Relaxed structures from a DFT study of CH2 adsorbed on Rh(111) precovered with 6.0 CH3 per nm²

They can include metastable forms and reference structures, such as a clean host or a free molecule. Learned potentials proposed many of the starting structures, and made any amorphous part.

A slab (C7H20Rh64), relaxed in rev-vdW-DF2 with the first 32 atoms held:
91
Lattice="10.7803 0 0 -5.3901 9.336 0 0 0 22.5" pbc="T T F"
Rh 0 1.556 6
Rh 2.695 1.556 6
Rh 5.39 1.556 6
Rh 8.085 1.556 6
Rh -1.347 3.89 6
Rh 1.347 3.89 6
Rh 4.043 3.89 6
Rh 6.738 3.89 6
Rh -2.695 6.224 6
Rh 0 6.224 6
Rh 2.695 6.224 6
Rh 5.39 6.224 6
Rh -4.043 8.558 6
Rh -1.348 8.558 6
Rh 1.348 8.558 6
Rh 4.043 8.558 6
Rh 1.347 0.778 8.2
Rh 4.043 0.778 8.2
Rh 6.738 0.778 8.2
Rh 9.433 0.778 8.2
Rh 0 3.112 8.2
Rh 2.695 3.112 8.2
Rh 5.39 3.112 8.2
Rh 8.085 3.112 8.2
Rh -1.347 5.446 8.2
Rh 1.347 5.446 8.2
Rh 4.043 5.446 8.2
Rh 6.738 5.446 8.2
Rh -2.695 7.78 8.2
Rh 0 7.78 8.2
Rh 2.695 7.78 8.2
Rh 5.39 7.78 8.2
Rh 5.395 0.009 10.342
Rh 2.696 0.002 10.404
Rh 8.072 0.011 10.377
Rh 1.351 2.333 10.369
Rh 4.035 2.322 10.375
Rh 6.74 2.329 10.4
Rh 9.421 2.329 10.371
Rh -0.008 4.678 10.368
Rh 2.692 4.681 10.37
Rh 5.39 4.656 10.374
Rh 8.066 4.669 10.363
Rh -4.043 7.016 10.371
Rh -1.344 7.015 10.398
Rh 1.332 7.002 10.39
Rh 4.021 7.003 10.37
Rh 5.39 9.331 10.369
Rh -0.006 1.567 12.509
Rh -1.362 3.888 12.499
Rh 1.329 3.904 12.505
Rh 4.039 3.889 12.514
Rh -2.717 6.224 12.506
Rh 5.377 6.231 12.498
Rh 4.017 8.556 12.508
Rh 2.652 1.605 12.636
Rh 5.384 1.592 12.595
Rh -0.033 6.181 12.648
Rh 1.358 8.542 12.592
Rh -4.076 8.553 12.641
Rh -1.373 8.566 12.565
Rh 8.127 1.561 12.652
Rh 6.721 3.911 12.651
Rh 2.696 6.221 12.653
C 5.479 0.06 13.907
H -0.921 8.859 14.286
C 8.531 1.374 14.697
C 2.655 2.065 14.68
C 6.613 4.19 14.721
C -0.472 5.998 14.687
C 2.909 6.154 14.73
C -4.32 8.397 14.71
H 5.931 0.285 14.892
H 3.364 2.873 14.928
H -1.531 6.203 14.916
H 8.782 0.336 14.967
H 9.354 2.039 15.003
H 1.646 2.353 15.015
H -0.215 4.987 15.04
H 6.226 5.188 14.981
H 3.953 5.944 15.01
H 5.738 7.612 14.98
H 0.719 0.028 15.098
H 5.947 3.419 15.134
H 7.628 4.076 15.127
H 2.259 5.359 15.12
H 2.605 7.129 15.139
H -3.336 8.152 15.137
H 2.964 1.138 15.185
H 7.605 1.681 15.205
H 0.165 6.744 15.184

A slab (C7H20Rh64), relaxed in rev-vdW-DF2 with the first 32 atoms held:
91
Lattice="10.7803 0 0 -5.3901 9.336 0 0 0 22.5" pbc="T T F"
Rh 0 1.556 6
Rh 2.695 1.556 6
Rh 5.39 1.556 6
Rh 8.085 1.556 6
Rh -1.347 3.89 6
Rh 1.347 3.89 6
Rh 4.043 3.89 6
Rh 6.738 3.89 6
Rh -2.695 6.224 6
Rh 0 6.224 6
Rh 2.695 6.224 6
Rh 5.39 6.224 6
Rh -4.043 8.558 6
Rh -1.348 8.558 6
Rh 1.348 8.558 6
Rh 4.043 8.558 6
Rh 1.347 0.778 8.2
Rh 4.043 0.778 8.2
Rh 6.738 0.778 8.2
Rh 9.433 0.778 8.2
Rh 0 3.112 8.2
Rh 2.695 3.112 8.2
Rh 5.39 3.112 8.2
Rh 8.085 3.112 8.2
Rh -1.347 5.446 8.2
Rh 1.347 5.446 8.2
Rh 4.043 5.446 8.2
Rh 6.738 5.446 8.2
Rh -2.695 7.78 8.2
Rh 0 7.78 8.2
Rh 2.695 7.78 8.2
Rh 5.39 7.78 8.2
Rh 0.005 4.673 10.338
Rh 6.733 7.001 10.348
Rh 2.689 0 10.373
Rh 8.085 0.001 10.378
Rh 10.77 0.007 10.383
Rh 1.332 2.326 10.369
Rh 4.035 2.335 10.375
Rh 6.735 2.334 10.378
Rh 9.432 2.333 10.414
Rh -2.69 4.662 10.371
Rh 2.693 4.671 10.372
Rh 5.372 4.663 10.377
Rh -1.357 6.999 10.384
Rh 1.347 7.001 10.379
Rh 4.044 7.007 10.379
Rh -0.014 9.331 10.374
Rh 2.681 1.568 12.509
Rh 5.364 1.562 12.544
Rh 6.728 3.893 12.545
Rh -2.719 6.249 12.533
Rh 2.701 6.229 12.509
Rh 5.37 6.21 12.544
Rh -4.058 8.573 12.506
Rh 0.006 1.523 12.649
Rh 8.083 1.554 12.566
Rh -1.341 3.88 12.566
Rh 1.352 3.891 12.586
Rh -0.009 6.268 12.61
Rh 1.321 8.549 12.553
Rh 4.046 8.519 12.641
Rh 3.997 3.872 12.655
Rh -1.395 8.555 12.654
C 0.092 4.76 13.919
C 6.682 0.815 14.204
C 6.756 5.444 14.204
H -0.926 4.226 14.291
H 5.795 1.339 14.64
H 7.583 1.339 14.621
H 6.813 4.395 14.604
H -3.128 5.97 14.621
H 1.288 9.123 14.643
C 0.246 1.528 14.728
C 3.831 3.789 14.737
H 5.86 5.904 14.677
C 3.951 8.097 14.692
C -1.702 8.628 14.72
H 0.566 4.94 14.903
H 3.291 7.244 14.924
H 0.932 2.331 15.03
H 3.107 3.022 15.049
H -2.696 8.245 15.001
H 3.772 0.333 15.068
H 0.64 0.559 15.065
H 3.501 4.772 15.109
H 4.961 7.888 15.074
H -0.745 1.701 15.173
H 4.818 3.547 15.16
H -0.924 8.004 15.187
H 3.563 8.999 15.183

A slab (C7H20Rh64), relaxed in rev-vdW-DF2 with the first 32 atoms held:
91
Lattice="10.7803 0 0 -5.3901 9.336 0 0 0 22.5" pbc="T T F"
Rh 0 1.556 6
Rh 2.695 1.556 6
Rh 5.39 1.556 6
Rh 8.085 1.556 6
Rh -1.347 3.89 6
Rh 1.347 3.89 6
Rh 4.043 3.89 6
Rh 6.738 3.89 6
Rh -2.695 6.224 6
Rh 0 6.224 6
Rh 2.695 6.224 6
Rh 5.39 6.224 6
Rh -4.043 8.558 6
Rh -1.348 8.558 6
Rh 1.348 8.558 6
Rh 4.043 8.558 6
Rh 1.347 0.778 8.2
Rh 4.043 0.778 8.2
Rh 6.738 0.778 8.2
Rh 9.433 0.778 8.2
Rh 0 3.112 8.2
Rh 2.695 3.112 8.2
Rh 5.39 3.112 8.2
Rh 8.085 3.112 8.2
Rh -1.347 5.446 8.2
Rh 1.347 5.446 8.2
Rh 4.043 5.446 8.2
Rh 6.738 5.446 8.2
Rh -2.695 7.78 8.2
Rh 0 7.78 8.2
Rh 2.695 7.78 8.2
Rh 5.39 7.78 8.2
Rh -4.047 7.009 10.35
Rh 5.382 0.005 10.351
Rh 8.088 0.006 10.384
Rh 10.773 0.006 10.397
Rh -1.34 2.332 10.378
Rh 1.345 2.321 10.4
Rh 4.043 2.345 10.374
Rh 6.741 2.343 10.355
Rh -2.698 4.673 10.365
Rh -0.009 4.669 10.384
Rh 2.694 4.667 10.37
Rh 5.38 4.669 10.386
Rh -1.351 6.989 10.37
Rh 1.333 6.997 10.364
Rh 4.04 7.014 10.375
Rh -2.7 9.329 10.366
Rh -1.358 3.908 12.543
Rh 1.326 3.908 12.51
Rh 6.696 3.872 12.543
Rh 2.68 6.232 12.502
Rh 5.386 6.228 12.548
Rh 1.345 8.55 12.501
Rh 2.664 1.583 12.552
Rh 5.355 1.553 12.595
Rh 8.049 1.556 12.556
Rh -0.006 6.24 12.642
Rh -2.702 6.261 12.562
Rh -4.08 8.549 12.566
Rh -1.342 8.576 12.591
Rh 3.99 8.572 12.632
Rh 0.008 1.564 12.65
Rh 4.011 3.94 12.659
C 4.146 0.703 13.973
C 7.995 3.149 14.207
C -4.023 6.977 14.227
H 3.188 1.264 14.34
H -1.878 3.659 14.618
H 7.11 3.683 14.639
C 0.218 1.73 14.724
H 7.976 2.124 14.653
C 3.888 4.063 14.739
C 0.098 6.277 14.729
H -3.126 6.457 14.657
H 5.862 6.468 14.661
H -4.005 8.012 14.654
C 3.6 8.321 14.676
H 4.632 0.433 14.929
H 3.25 7.304 14.916
H 0.56 2.738 15.006
H 2.838 9.04 15.017
H 0.943 0.99 15.095
H 2.916 3.667 15.071
H 3.988 5.102 15.087
H 0.847 5.541 15.061
H 0.392 7.281 15.072
H -0.762 1.532 15.178
H 4.696 3.446 15.16
H -0.885 6.019 15.153
H 4.548 8.518 15.195

A slab (C7H20Rh64), relaxed in rev-vdW-DF2 with the first 32 atoms held:
91
Lattice="10.7803 0 0 -5.3901 9.336 0 0 0 22.5" pbc="T T F"
Rh 0 1.556 6
Rh 2.695 1.556 6
Rh 5.39 1.556 6
Rh 8.085 1.556 6
Rh -1.347 3.89 6
Rh 1.347 3.89 6
Rh 4.043 3.89 6
Rh 6.738 3.89 6
Rh -2.695 6.224 6
Rh 0 6.224 6
Rh 2.695 6.224 6
Rh 5.39 6.224 6
Rh -4.043 8.558 6
Rh -1.348 8.558 6
Rh 1.348 8.558 6
Rh 4.043 8.558 6
Rh 1.347 0.778 8.2
Rh 4.043 0.778 8.2
Rh 6.738 0.778 8.2
Rh 9.433 0.778 8.2
Rh 0 3.112 8.2
Rh 2.695 3.112 8.2
Rh 5.39 3.112 8.2
Rh 8.085 3.112 8.2
Rh -1.347 5.446 8.2
Rh 1.347 5.446 8.2
Rh 4.043 5.446 8.2
Rh 6.738 5.446 8.2
Rh -2.695 7.78 8.2
Rh 0 7.78 8.2
Rh 2.695 7.78 8.2
Rh 5.39 7.78 8.2
Rh 5.388 4.672 10.35
Rh 5.387 0.003 10.369
Rh 8.08 0.019 10.379
Rh 1.356 2.333 10.395
Rh 4.047 2.336 10.364
Rh 6.747 2.346 10.372
Rh 9.424 2.337 10.368
Rh -2.702 4.679 10.379
Rh -0.001 4.664 10.369
Rh 2.688 4.665 10.389
Rh -4.043 7.01 10.399
Rh -1.36 6.991 10.359
Rh 1.343 7.007 10.352
Rh 4.048 7.004 10.364
Rh -2.704 9.323 10.375
Rh 5.392 9.33 10.39
Rh -0.03 1.573 12.507
Rh -1.364 3.895 12.502
Rh -0.028 6.25 12.501
Rh 2.659 6.222 12.536
Rh 4.029 8.571 12.54
Rh 5.376 1.541 12.592
Rh 2.651 1.582 12.562
Rh 8.066 1.595 12.646
Rh 1.314 3.906 12.645
Rh 4.02 3.922 12.565
Rh 6.706 3.89 12.56
Rh -2.66 6.246 12.631
Rh 5.398 6.215 12.554
Rh -1.367 8.578 12.597
Rh 1.347 8.56 12.563
Rh -4.101 8.567 12.658
C 4.136 0.74 13.963
C 5.363 4.642 14.225
C 2.625 7.753 14.211
H 3.18 1.331 14.325
H 4.469 4.109 14.645
H 2.625 6.706 14.616
H 3.521 8.263 14.638
C 8.114 1.774 14.729
C 1.146 3.964 14.724
H 6.256 4.138 14.671
H 5.342 5.678 14.65
C -2.305 6.044 14.688
H 1.735 8.254 14.67
C -4.347 8.744 14.726
H 4.569 0.439 14.934
H -1.931 5.04 14.942
H 0.615 0.386 14.999
H 8.269 2.818 15.039
H 0.693 4.916 15.044
H -1.573 6.795 15.023
H 8.951 1.166 15.105
H 7.163 1.406 15.143
H 0.515 3.13 15.068
H 5.785 7.943 15.112
H 2.151 3.866 15.161
H -3.266 6.22 15.192
H -3.343 8.645 15.163

A slab (C7H20Rh64), relaxed in rev-vdW-DF2 with the first 32 atoms held:
91
Lattice="10.7803 0 0 -5.3901 9.336 0 0 0 22.5" pbc="T T F"
Rh 0 1.556 6
Rh 2.695 1.556 6
Rh 5.39 1.556 6
Rh 8.085 1.556 6
Rh -1.347 3.89 6
Rh 1.347 3.89 6
Rh 4.043 3.89 6
Rh 6.738 3.89 6
Rh -2.695 6.224 6
Rh 0 6.224 6
Rh 2.695 6.224 6
Rh 5.39 6.224 6
Rh -4.043 8.558 6
Rh -1.348 8.558 6
Rh 1.348 8.558 6
Rh 4.043 8.558 6
Rh 1.347 0.778 8.2
Rh 4.043 0.778 8.2
Rh 6.738 0.778 8.2
Rh 9.433 0.778 8.2
Rh 0 3.112 8.2
Rh 2.695 3.112 8.2
Rh 5.39 3.112 8.2
Rh 8.085 3.112 8.2
Rh -1.347 5.446 8.2
Rh 1.347 5.446 8.2
Rh 4.043 5.446 8.2
Rh 6.738 5.446 8.2
Rh -2.695 7.78 8.2
Rh 0 7.78 8.2
Rh 2.695 7.78 8.2
Rh 5.39 7.78 8.2
Rh 5.393 0.011 10.341
Rh 2.695 0.002 10.403
Rh 8.077 0.014 10.373
Rh 1.352 2.33 10.366
Rh 4.036 2.32 10.374
Rh 6.741 2.328 10.402
Rh 9.421 2.333 10.387
Rh -0.01 4.67 10.355
Rh 2.694 4.678 10.367
Rh 5.391 4.655 10.374
Rh 8.061 4.664 10.376
Rh -4.04 7.01 10.383
Rh -1.356 7.017 10.379
Rh 1.338 7.002 10.384
Rh 4.03 7.002 10.365
Rh -5.387 9.33 10.369
Rh -0.004 1.564 12.508
Rh 1.347 3.895 12.498
Rh 4.027 3.891 12.509
Rh 0.007 6.202 12.547
Rh 5.373 6.228 12.503
Rh 4.019 8.549 12.508
Rh 2.648 1.597 12.64
Rh 5.381 1.579 12.592
Rh 8.128 1.557 12.645
Rh -1.356 3.885 12.551
Rh -2.716 6.223 12.55
Rh 1.362 8.544 12.592
Rh -4.076 8.55 12.636
Rh -1.373 8.577 12.566
Rh 6.681 3.893 12.653
Rh 2.69 6.226 12.656
C 5.481 0.042 13.909
C -1.335 5.456 14.205
H -0.906 8.797 14.284
H -2.235 5.968 14.63
H -0.444 5.992 14.626
C 8.519 1.32 14.689
C 2.622 2.012 14.693
C 6.36 4.056 14.715
H -1.319 4.43 14.651
C 2.692 6.137 14.742
C -4.319 8.373 14.705
H 5.903 0.299 14.898
H 8.722 0.267 14.945
H 3.237 2.89 14.946
H 9.373 1.937 15.011
H 1.589 2.183 15.034
H 6.005 5.062 14.989
H 5.847 7.5 14.976
H 5.625 3.31 15.052
H 2.033 5.323 15.081
H 3.717 5.943 15.091
H 2.337 7.099 15.142
H -3.317 8.27 15.147
H -4.8 9.287 15.082
H 3.034 1.119 15.186
H 7.607 1.658 15.202
H 7.328 3.865 15.201

A slab (C6H18Rh64), relaxed in rev-vdW-DF2 with the first 32 atoms held:
88
Lattice="10.7803 0 0 -5.3901 9.336 0 0 0 22.5" pbc="T T F"
Rh 0 1.556 6
Rh 2.695 1.556 6
Rh 5.39 1.556 6
Rh 8.085 1.556 6
Rh -1.347 3.89 6
Rh 1.347 3.89 6
Rh 4.043 3.89 6
Rh 6.738 3.89 6
Rh -2.695 6.224 6
Rh 0 6.224 6
Rh 2.695 6.224 6
Rh 5.39 6.224 6
Rh -4.043 8.558 6
Rh -1.348 8.558 6
Rh 1.348 8.558 6
Rh 4.043 8.558 6
Rh 1.347 0.778 8.2
Rh 4.043 0.778 8.2
Rh 6.738 0.778 8.2
Rh 9.433 0.778 8.2
Rh 0 3.112 8.2
Rh 2.695 3.112 8.2
Rh 5.39 3.112 8.2
Rh 8.085 3.112 8.2
Rh -1.347 5.446 8.2
Rh 1.347 5.446 8.2
Rh 4.043 5.446 8.2
Rh 6.738 5.446 8.2
Rh -2.695 7.78 8.2
Rh 0 7.78 8.2
Rh 2.695 7.78 8.2
Rh 5.39 7.78 8.2
Rh 2.692 0 10.372
Rh 5.379 0 10.378
Rh 8.091 -0.001 10.378
Rh 10.772 0.007 10.387
Rh 1.34 2.322 10.369
Rh 4.043 2.338 10.38
Rh 6.735 2.334 10.379
Rh 9.428 2.322 10.387
Rh -0.003 4.672 10.354
Rh 2.698 4.667 10.373
Rh 5.374 4.669 10.377
Rh 8.079 4.669 10.357
Rh -1.356 7.011 10.382
Rh 1.349 7.016 10.376
Rh 4.05 7.012 10.386
Rh 6.729 7.007 10.354
Rh 2.688 1.562 12.506
Rh 5.37 1.563 12.548
Rh -1.331 3.895 12.507
Rh 1.332 3.907 12.511
Rh 6.738 3.9 12.549
Rh -2.683 6.227 12.543
Rh -0.003 6.226 12.518
Rh 2.677 6.226 12.518
Rh 5.373 6.218 12.548
Rh -4.053 8.585 12.51
Rh 0.001 1.581 12.642
Rh 8.089 1.568 12.56
Rh 1.336 8.545 12.56
Rh 4.059 8.535 12.645
Rh -1.392 8.551 12.649
Rh 4 3.879 12.65
C 6.696 0.813 14.2
C 6.77 5.444 14.201
H 5.802 1.324 14.639
H 7.589 1.344 14.623
H 6.801 4.406 14.625
H -3.106 5.961 14.616
H 1.315 9.117 14.635
C 0.202 1.924 14.695
C 3.815 3.776 14.727
H 5.878 5.936 14.658
C 4.142 8.255 14.716
C -1.708 8.609 14.713
H 0.654 2.904 14.92
H 3.065 3.028 15.024
H 3.607 7.34 15.013
H 5.19 8.197 15.049
H -2.727 8.288 14.986
H 3.833 0.299 15.08
H 0.836 1.123 15.104
H -0.8 1.882 15.146
H 3.507 4.765 15.102
H 4.79 3.504 15.159
H -0.975 7.927 15.17
H 3.669 9.127 15.187
